Relaxed crystal structures

CuS (P63/mmc), relaxed in r2SCAN+rVV10:
{"group": "P6_3/mmc", "cell": {"a": 3.756, "c": 16.256}, "sites": [["Cu", "2d", "1/3", "2/3", 0.75], ["Cu", "4f", "1/3", "2/3", 0.1071], ["S", "2c", "1/3", "2/3", 0.25], ["S", "4e", 0, 0, 0.0646]]}

BiCu3S8 (R-3), relaxed in r2SCAN+rVV10:
{"group": "R-3", "cell": {"a": 8.483, "c": 10.413}, "sites": [["Bi", "3a", 0, 0, 0], ["Cu", "9e", 0.5, 0, 0], ["S", "6c", 0, 0, 0.4013], ["S", "18f", 0.2593, 0.9689, 0.8525]]}

ZnS2 (P-421m), relaxed in r2SCAN+rVV10:
{"group": "P-42_1m", "cell": {"a": 5.138, "c": 4.551}, "sites": [["Zn", "2a", 0, 0, 0], ["S", "4e", 0.1442, 0.6442, 0.2734]]}

Cu3Se2S6 (R-3), relaxed in r2SCAN+rVV10:
{"group": "R-3", "cell": {"a": 8.294, "c": 10.031}, "sites": [["Cu", "9e", 0.5, 0, 0], ["Se", "6c", 0, 0, 0.3847], ["S", "18f", 0.2349, 0.9649, 0.8658]]}

Cu3S8 (R-3), relaxed in r2SCAN+rVV10:
{"group": "R-3", "cell": {"a": 8.139, "c": 9.797}, "sites": [["Cu", "9e", 0.5, 0, 0], ["S", "6c", 0, 0, 0.397], ["S", "18f", 0.2339, 0.9666, 0.8677]]}

TlCu3S8 (R-3), relaxed in r2SCAN+rVV10:
{"group": "R-3", "cell": {"a": 8.366, "c": 10.388}, "sites": [["Tl", "3a", 0, 0, 0], ["Cu", "9e", 0.5, 0, 0], ["S", "6c", 0, 0, 0.4011], ["S", "18f", 0.2558, 0.9695, 0.8544]]}
